Relaxed structures: Cmcm HfSi2(010) on P-6m2 WC(10-10)

5 cells of HfSi2(010) on 8 of WC(10-10), with [20-1] along [1-213]; the film is strained by +1.0% and −1.8% in the plane and +0.7% along its normal. The learned potential PET-MAD placed the film on the substrate, for up to three pairs of terminations. DFT then relaxed up to 6 Å on each side of the interface, with the rest of the substrate held and the rest of the film rigid, and the same atoms of each slab alone.

The interface (40 C, 20 Hf, 40 Si and 40 W atoms), relaxed in r2SCAN+rVV10:
140
Lattice="5.6658 5.8098 0 -5.6658 5.8098 0 0 0 38.4" pbc="T T F"
W -0.002 2.905 6.593
W 2.83 2.905 6.593
W -2.835 5.809 6.593
W -0.002 5.809 6.593
W 2.83 5.809 6.593
W 5.663 5.809 6.593
W -0.002 8.714 6.593
W 2.83 8.714 6.593
C 1.413 1.452 7.319
C -1.42 4.357 7.319
C 1.413 4.357 7.319
C 4.246 4.357 7.319
C -1.42 7.262 7.319
C 1.413 7.262 7.319
C 4.246 7.262 7.319
C 1.413 10.167 7.319
W -0.001 1.452 9.023
W -2.834 4.357 9.023
W -0.002 4.357 9.023
W 2.831 4.357 9.023
W -2.834 7.262 9.023
W -0.001 7.262 9.023
W 2.831 7.262 9.023
W -0.001 10.167 9.023
C -1.421 2.905 9.88
C 1.411 2.905 9.88
C -4.254 5.81 9.88
C -1.421 5.81 9.88
C 1.411 5.81 9.88
C 4.244 5.81 9.88
C -1.422 8.715 9.88
C 1.411 8.715 9.88
W 0 0 11.554
W -2.833 2.905 11.554
W 0 2.905 11.554
W 2.833 2.905 11.554
W -2.833 5.81 11.554
W 0 5.81 11.554
W 2.833 5.81 11.554
W 0 8.715 11.554
C -1.416 1.453 12.392
C 1.416 1.452 12.392
C -4.249 4.357 12.392
C -1.416 4.357 12.392
C 1.416 4.357 12.392
C 4.249 4.357 12.392
C -1.416 7.262 12.392
C 1.416 7.262 12.392
W 0.003 1.449 14.059
W -2.834 4.36 14.069
W 0.001 4.36 14.07
W 2.83 4.355 14.07
W -2.832 7.258 14.077
W -0.003 7.266 14.077
W 2.827 7.268 14.063
W -0.001 10.161 14.065
C -1.411 2.905 14.879
C 1.43 2.904 14.916
C -4.246 5.798 14.923
C -1.414 5.805 14.913
C 1.404 5.809 14.921
C 4.236 5.806 14.875
C -1.423 8.719 14.911
C 1.414 8.723 14.927
W 0.034 2.872 16.546
W -0.026 11.575 16.547
W -2.811 2.942 16.576
W -2.846 5.804 16.609
W -0.013 5.802 16.609
W 2.804 5.836 16.568
W -2.821 8.719 16.628
W 0.005 8.711 16.609
C -1.406 1.445 17.171
C -1.365 4.343 17.32
C 4.184 4.388 17.339
C -1.419 7.255 17.252
C 1.424 7.321 17.343
C -4.272 7.198 17.365
C 1.389 4.336 17.5
C 1.398 10.155 17.508
Si 4.114 7.196 19.022
Hf -0.375 3.873 19.286
Hf 2.9 4.732 19.279
Hf -4.8 5.96 19.316
Hf 1.743 8.454 19.335
Hf -1.577 7.238 19.385
Si 1.773 2.513 20.12
Si -2.63 4.895 20.183
Si 0.741 6.105 20.166
Si -0.465 9.532 20.164
Si -2.08 3.013 21.435
Si 4.642 5.599 21.417
Si 1.265 4.297 21.632
Si -3.253 6.656 21.662
Si 0.132 7.783 21.681
Hf -0.997 5.427 22.43
Hf 2.404 6.625 22.443
Hf -2.118 9.002 22.42
Hf 1.271 10.12 22.413
Hf 0.14 1.974 22.451
Si 1.839 2.561 24.539
Si -0.43 3.723 24.524
Si -2.693 4.885 24.539
Si 2.97 4.885 24.524
Si -4.963 6.047 24.524
Si 0.706 6.047 24.539
Si -1.563 7.209 24.524
Si 4.105 7.209 24.539
Si 1.836 8.371 24.524
Si -0.427 9.533 24.539
Hf -2.129 3.143 26.64
Hf 1.27 4.305 26.64
Hf 4.67 5.467 26.64
Hf -3.262 6.629 26.64
Hf 0.137 7.791 26.64
Si 0.138 1.98 27.421
Si -0.996 5.466 27.421
Si 2.404 6.628 27.421
Si -2.129 8.952 27.421
Si 1.271 10.114 27.421
Si -0.429 3.725 28.983
Si 2.97 4.887 28.983
Si -4.962 6.049 28.983
Si -1.563 7.211 28.983
Si 1.837 8.373 28.983
Hf 1.837 2.562 29.674
Hf -2.695 4.886 29.674
Hf 0.704 6.048 29.674
Hf 4.104 7.21 29.674
Hf -0.429 9.534 29.674
Si 0.136 1.981 31.828
Si -2.13 3.15 31.828
Si 1.269 4.311 31.828
Si -0.997 5.467 31.828
Si 4.669 5.473 31.828
Si -3.264 6.636 31.828
Si 2.402 6.629 31.828
Si 0.136 7.797 31.828
Si -2.131 8.953 31.828
Si 1.269 10.115 31.828

The strained slab of Cmcm HfSi2(010) alone (20 Hf and 40 Si atoms), relaxed in r2SCAN+rVV10:
60
Lattice="5.6658 5.8098 0 -5.6658 5.8098 0 0 0 26.88" pbc="T T F"
Si 3.973 7.148 6.717
Hf -0.637 3.532 7.812
Hf 2.917 4.954 7.813
Hf -5.21 6.072 7.84
Hf 1.825 8.223 7.84
Hf -1.692 7.148 7.924
Si 1.709 2.54 8.289
Si 0.572 5.945 8.291
Si -2.865 4.829 8.37
Si -0.52 9.466 8.37
Si -2.245 2.997 9.868
Si 1.14 4.242 9.917
Si 4.526 5.489 9.867
Si -3.394 6.597 9.948
Si 0.01 7.699 9.949
Hf 0.03 1.936 10.793
Hf -1.132 5.378 10.764
Hf 2.25 6.55 10.793
Hf -2.253 8.917 10.764
Hf 1.14 10.053 10.76
Si 1.708 2.5 12.876
Si -0.561 3.661 12.861
Si -2.825 4.823 12.876
Si 2.838 4.823 12.861
Si -5.094 5.985 12.861
Si 0.575 5.985 12.876
Si -1.694 7.147 12.861
Si 3.974 7.147 12.876
Si 1.705 8.309 12.861
Si -0.558 9.471 12.876
Hf -2.26 3.081 14.977
Hf 1.139 4.243 14.977
Hf 4.539 5.405 14.977
Hf -3.393 6.567 14.977
Hf 0.006 7.729 14.977
Si 0.006 1.919 15.758
Si -1.127 5.405 15.758
Si 2.273 6.566 15.758
Si -2.26 8.89 15.758
Si 1.139 10.052 15.758
Si -0.56 3.663 17.32
Si 2.839 4.825 17.32
Si -5.093 5.987 17.32
Si -1.694 7.149 17.32
Si 1.706 8.311 17.32
Hf 1.706 2.5 18.011
Hf -2.826 4.824 18.011
Hf 0.573 5.986 18.011
Hf 3.973 7.148 18.011
Hf -0.56 9.472 18.011
Si 0.005 1.919 20.165
Si -2.261 3.088 20.165
Si 1.138 4.25 20.165
Si -1.128 5.405 20.165
Si 4.537 5.412 20.165
Si -3.395 6.574 20.165
Si 2.271 6.567 20.165
Si 0.005 7.736 20.165
Si -2.262 8.891 20.165
Si 1.138 10.053 20.165

The interface (40 C, 20 Hf, 40 Si and 40 W atoms), relaxed in r2SCAN+rVV10:
140
Lattice="5.6658 5.8098 0 -5.6658 5.8098 0 0 0 38.4" pbc="T T F"
W -0.002 2.905 6.566
W 2.83 2.905 6.566
W -2.835 5.809 6.566
W -0.002 5.809 6.566
W 2.83 5.809 6.566
W 5.663 5.809 6.566
W -0.002 8.714 6.566
W 2.83 8.714 6.566
C 1.413 1.452 7.292
C -1.42 4.357 7.292
C 1.413 4.357 7.292
C 4.246 4.357 7.292
C -1.42 7.262 7.292
C 1.413 7.262 7.292
C 4.246 7.262 7.292
C 1.413 10.167 7.292
W -0.001 1.452 8.997
W -2.834 4.357 8.997
W -0.002 4.357 8.997
W 2.831 4.357 8.997
W -2.834 7.262 8.997
W -0.001 7.262 8.997
W 2.831 7.262 8.997
W -0.001 10.167 8.997
C -1.421 2.905 9.853
C 1.411 2.905 9.853
C -4.254 5.81 9.853
C -1.421 5.81 9.853
C 1.411 5.81 9.853
C 4.244 5.81 9.853
C -1.422 8.715 9.853
C 1.411 8.715 9.853
W 0 0 11.527
W -2.833 2.905 11.527
W 0 2.905 11.527
W 2.833 2.905 11.527
W -2.833 5.81 11.527
W 0 5.81 11.527
W 2.833 5.81 11.527
W 0 8.715 11.527
C -1.416 1.453 12.365
C 1.416 1.452 12.365
C -4.249 4.357 12.365
C -1.416 4.357 12.365
C 1.416 4.357 12.365
C 4.249 4.357 12.365
C -1.416 7.262 12.365
C 1.416 7.262 12.365
W 0.007 1.448 14.039
W -2.829 4.359 14.042
W 0.003 4.353 14.046
W 2.83 4.358 14.041
W -2.83 7.264 14.044
W 0.002 7.258 14.045
W 2.837 7.269 14.032
W 0.001 10.158 14.035
C -1.402 2.893 14.876
C 1.421 2.902 14.901
C -4.237 5.799 14.874
C -1.411 5.808 14.867
C 1.409 5.815 14.882
C 4.253 5.809 14.856
C -1.424 8.725 14.882
C 1.419 8.712 14.891
W 2.851 5.839 16.517
W 2.864 8.679 16.543
W 0.001 11.594 16.513
W 0.013 2.907 16.579
W -2.829 5.792 16.561
W 0.015 5.821 16.568
W -2.836 8.698 16.574
W -0.017 8.74 16.554
C -1.408 4.377 17.238
C -1.421 7.241 17.228
C -1.373 1.417 17.395
C 1.355 1.426 17.384
C -4.188 4.331 17.372
C 1.488 4.358 17.414
C 4.215 4.39 17.417
C 1.374 7.283 17.381
Si 1.463 8.717 18.742
Si 0.235 0.711 18.842
Si 2.767 4.994 18.79
Si -0.716 4.256 18.938
Si -2.005 7.363 18.966
Hf 1.459 2.881 19.645
Hf 0.401 6.488 19.745
Hf 3.684 7.61 19.661
Hf -0.728 9.782 19.712
Hf -3.111 5.113 19.777
Si -0.226 2.312 21.816
Si -2.473 3.473 21.844
Si 3.184 3.454 21.82
Si 0.924 4.648 21.805
Si -1.346 5.791 21.832
Si 4.318 5.793 21.787
Si -3.623 6.934 21.815
Si 2.067 6.947 21.837
Si -0.223 8.106 21.854
Si 0.903 10.437 21.854
Hf 0.352 0.559 23.959
Hf -0.781 4.045 23.959
Hf 2.618 5.207 23.959
Hf -1.914 7.531 23.959
Hf 1.485 8.693 23.959
Si 1.485 2.883 24.739
Si -3.047 5.207 24.739
Si 0.352 6.369 24.739
Si 3.752 7.531 24.739
Si -0.781 9.855 24.739
Si -2.478 3.465 26.283
Si 0.921 4.627 26.283
Si 4.32 5.789 26.283
Si -3.612 6.951 26.283
Si -0.212 8.113 26.283
Hf -0.213 2.303 27.062
Hf 3.187 3.465 27.062
Hf -1.346 5.789 27.062
Hf 2.054 6.951 27.062
Hf 0.921 10.437 27.062
Si 0.353 0.562 29.168
Si 1.486 2.889 29.183
Si -0.78 4.048 29.168
Si -3.046 5.213 29.183
Si 2.619 5.21 29.168
Si 0.353 6.375 29.183
Si -1.913 7.534 29.168
Si 3.753 7.537 29.183
Si 1.486 8.696 29.168
Si -0.78 9.86 29.183
Hf -2.48 3.467 31.25
Hf 0.919 4.629 31.25
Hf 4.319 5.791 31.25
Hf -3.613 6.953 31.25
Hf -0.214 8.115 31.25
Si -0.214 2.305 31.965
Si 3.186 3.467 31.965
Si -1.347 5.791 31.965
Si 2.052 6.953 31.965
Si 0.919 10.439 31.965

The strained slab of Cmcm HfSi2(010) alone (20 Hf and 40 Si atoms), relaxed in r2SCAN+rVV10:
60
Lattice="5.6658 5.8098 0 -5.6658 5.8098 0 0 0 25.92" pbc="T T F"
Si 0.41 0.496 6.622
Si -0.723 3.982 6.622
Si 2.676 5.144 6.622
Si -1.856 7.468 6.622
Si 1.543 8.63 6.622
Hf 1.543 2.82 7.211
Hf -2.989 5.144 7.211
Hf 0.41 6.306 7.211
Hf 3.81 7.468 7.211
Hf -0.723 9.792 7.211
Si -0.156 2.24 9.305
Si -2.423 3.401 9.286
Si 3.243 3.401 9.305
Si 0.977 4.563 9.286
Si -1.289 5.725 9.305
Si 4.376 5.725 9.286
Si -3.556 6.887 9.286
Si 2.11 6.887 9.305
Si -0.156 8.049 9.286
Si 0.977 10.373 9.305
Hf 0.41 0.496 11.409
Hf -0.723 3.982 11.409
Hf 2.676 5.144 11.409
Hf -1.856 7.468 11.409
Hf 1.543 8.63 11.409
Si 1.544 2.82 12.19
Si -2.989 5.144 12.19
Si 0.41 6.306 12.19
Si 3.81 7.468 12.19
Si -0.723 9.791 12.19
Si -2.42 3.402 13.733
Si 0.979 4.564 13.733
Si 4.379 5.726 13.733
Si -3.553 6.888 13.733
Si -0.154 8.05 13.733
Hf -0.154 2.24 14.512
Hf 3.245 3.402 14.512
Hf -1.287 5.726 14.512
Hf 2.112 6.888 14.512
Hf 0.979 10.374 14.512
Si 0.411 0.499 16.618
Si 1.545 2.825 16.633
Si -0.722 3.985 16.618
Si -2.988 5.149 16.633
Si 2.678 5.147 16.618
Si 0.412 6.311 16.633
Si -1.855 7.471 16.618
Si 3.811 7.473 16.633
Si 1.545 8.633 16.618
Si -0.722 9.797 16.633
Hf -2.422 3.404 18.7
Hf 0.978 4.566 18.7
Hf 4.377 5.728 18.7
Hf -3.555 6.89 18.7
Hf -0.155 8.052 18.7
Si -0.156 2.242 19.416
Si 3.244 3.404 19.416
Si -1.289 5.728 19.416
Si 2.111 6.89 19.416
Si 0.978 10.376 19.416

The interface (40 C, 20 Hf, 40 Si and 40 W atoms), relaxed in r2SCAN+rVV10:
140
Lattice="5.6658 5.8098 0 -5.6658 5.8098 0 0 0 38.4" pbc="T T F"
W -0.002 2.905 6.841
W 2.83 2.905 6.841
W -2.835 5.809 6.841
W -0.002 5.809 6.841
W 2.83 5.809 6.841
W 5.663 5.809 6.841
W -0.002 8.714 6.841
W 2.83 8.714 6.841
C 1.413 1.452 7.567
C -1.42 4.357 7.567
C 1.413 4.357 7.567
C 4.246 4.357 7.567
C -1.42 7.262 7.567
C 1.413 7.262 7.567
C 4.246 7.262 7.567
C 1.413 10.167 7.567
W -0.001 1.452 9.272
W -2.834 4.357 9.272
W -0.002 4.357 9.272
W 2.831 4.357 9.272
W -2.834 7.262 9.272
W -0.001 7.262 9.272
W 2.831 7.262 9.272
W -0.001 10.167 9.272
C -1.421 2.905 10.128
C 1.411 2.905 10.128
C -4.254 5.81 10.128
C -1.421 5.81 10.128
C 1.411 5.81 10.128
C 4.244 5.81 10.128
C -1.422 8.715 10.128
C 1.411 8.715 10.128
W 0 0 11.802
W -2.833 2.905 11.802
W 0 2.905 11.802
W 2.833 2.905 11.802
W -2.833 5.81 11.802
W 0 5.81 11.802
W 2.833 5.81 11.802
W 0 8.715 11.802
C -1.416 1.453 12.641
C 1.416 1.452 12.641
C -4.249 4.357 12.641
C -1.416 4.357 12.641
C 1.416 4.357 12.641
C 4.249 4.357 12.641
C -1.416 7.262 12.641
C 1.416 7.262 12.641
W 0.002 1.446 14.318
W -2.834 4.362 14.308
W 0.001 4.362 14.319
W 2.832 4.362 14.312
W -2.832 7.258 14.312
W 0 7.258 14.319
W 2.834 7.258 14.308
W -0.002 10.173 14.318
C -1.408 2.899 15.129
C 1.413 2.909 15.143
C -1.413 8.711 15.142
C 1.408 8.72 15.129
C -4.254 5.814 15.166
C -1.412 5.804 15.165
C 1.412 5.816 15.165
C 4.254 5.806 15.166
W -2.833 2.905 16.739
W 0.004 2.907 16.818
W 2.833 2.905 16.771
W -2.835 5.813 16.821
W 2.835 5.806 16.821
W -0.003 8.713 16.818
W 0 0 16.871
W 0 5.81 16.869
C 1.409 1.511 17.594
C -1.422 4.291 17.579
C -4.185 4.355 17.575
C 1.469 4.366 17.589
C -1.469 7.254 17.588
C 1.421 7.329 17.58
C 4.184 7.264 17.575
C -1.409 10.109 17.593
Si -1.106 3.632 19.332
Si 2.179 4.649 19.339
Si -3.535 4.672 19.33
Si 3.522 6.947 19.328
Si -2.191 6.974 19.336
Si 1.096 7.991 19.331
Si 1.109 2.214 19.362
Si -1.123 9.405 19.361
Si -0.005 5.811 19.565
Si 5.661 5.811 19.572
Hf 2.829 8.715 21.325
Hf 0.582 4.061 21.497
Hf 3.955 5.219 21.511
Hf -3.964 6.402 21.512
Hf -0.591 7.561 21.496
Si -0.587 1.745 22.262
Si 2.829 2.906 22.3
Si -1.704 5.22 22.271
Si 1.696 6.401 22.27
Si 0.579 9.876 22.262
Si -1.141 3.483 23.811
Si 2.263 4.653 23.825
Si 5.662 5.811 23.797
Si -2.271 6.969 23.825
Si 1.133 8.138 23.811
Hf 1.129 2.325 24.573
Hf -3.404 4.649 24.573
Hf -0.004 5.811 24.573
Hf 3.395 6.973 24.573
Hf -1.137 9.296 24.573
Si -0.571 1.742 26.688
Si 2.829 2.904 26.688
Si 0.56 4.066 26.673
Si -1.704 5.228 26.688
Si 3.959 5.228 26.673
Si -3.973 6.39 26.673
Si 1.695 6.39 26.688
Si -0.574 7.552 26.673
Si 2.826 8.714 26.673
Si 0.562 9.876 26.688
Hf -1.138 3.485 28.759
Hf 2.261 4.647 28.759
Hf 5.661 5.809 28.759
Hf -2.271 6.971 28.759
Hf 1.128 8.133 28.759
Si 1.128 2.322 29.605
Si -3.404 4.646 29.605
Si -0.005 5.808 29.605
Si 3.394 6.97 29.605
Si -1.138 9.294 29.605
Si 0.558 4.066 31.393
Si 3.957 5.228 31.393
Si -3.975 6.39 31.393
Si -0.575 7.552 31.393
Si 2.824 8.714 31.393
Hf -0.575 1.741 31.616
Hf 2.825 2.903 31.616
Hf -1.708 5.227 31.616
Hf 1.692 6.389 31.616
Hf 0.559 9.875 31.616

The strained slab of Cmcm HfSi2(010) alone (20 Hf and 40 Si atoms), relaxed in r2SCAN+rVV10:
60
Lattice="5.6658 5.8098 0 -5.6658 5.8098 0 0 0 25.6" pbc="T T F"
Si 1.13 2.324 6.654
Si -1.136 3.485 6.67
Si -3.401 4.646 6.655
Si 2.262 4.646 6.669
Si -0.003 5.809 6.657
Si 5.663 5.808 6.668
Si -2.267 6.972 6.669
Si 3.398 6.971 6.656
Si 1.132 8.133 6.67
Si -1.136 9.294 6.655
Hf 0.564 4.066 8.86
Hf 3.963 5.228 8.859
Hf -3.968 6.39 8.858
Hf -0.569 7.552 8.86
Hf 2.83 8.714 8.861
Si -0.569 1.742 9.533
Si 2.83 2.904 9.533
Si -1.702 5.228 9.533
Si 1.697 6.39 9.534
Si 0.564 9.876 9.533
Si -1.135 3.485 11.089
Si 2.264 4.647 11.088
Si 5.663 5.809 11.088
Si -2.269 6.971 11.088
Si 1.131 8.133 11.089
Hf 1.131 2.323 11.871
Hf -3.402 4.647 11.871
Hf -0.002 5.809 11.871
Hf 3.397 6.971 11.871
Hf -1.135 9.295 11.871
Si -0.569 1.741 13.986
Si 2.83 2.902 13.986
Si 0.561 4.064 13.971
Si -1.702 5.226 13.986
Si 3.961 5.226 13.971
Si -3.971 6.388 13.971
Si 1.697 6.388 13.986
Si -0.572 7.55 13.971
Si 2.828 8.712 13.971
Si 0.564 9.874 13.986
Hf -1.136 3.483 16.057
Hf 2.263 4.645 16.057
Hf 5.662 5.807 16.057
Hf -2.27 6.969 16.057
Hf 1.13 8.131 16.057
Si 1.13 2.321 16.902
Si -3.403 4.644 16.902
Si -0.003 5.806 16.902
Si 3.396 6.968 16.902
Si -1.136 9.292 16.902
Si 0.56 4.064 18.691
Si 3.959 5.226 18.691
Si -3.973 6.388 18.691
Si -0.573 7.55 18.691
Si 2.826 8.712 18.691
Hf -0.573 1.74 18.914
Hf 2.827 2.902 18.914
Hf -1.706 5.226 18.914
Hf 1.694 6.388 18.914
Hf 0.56 9.873 18.914
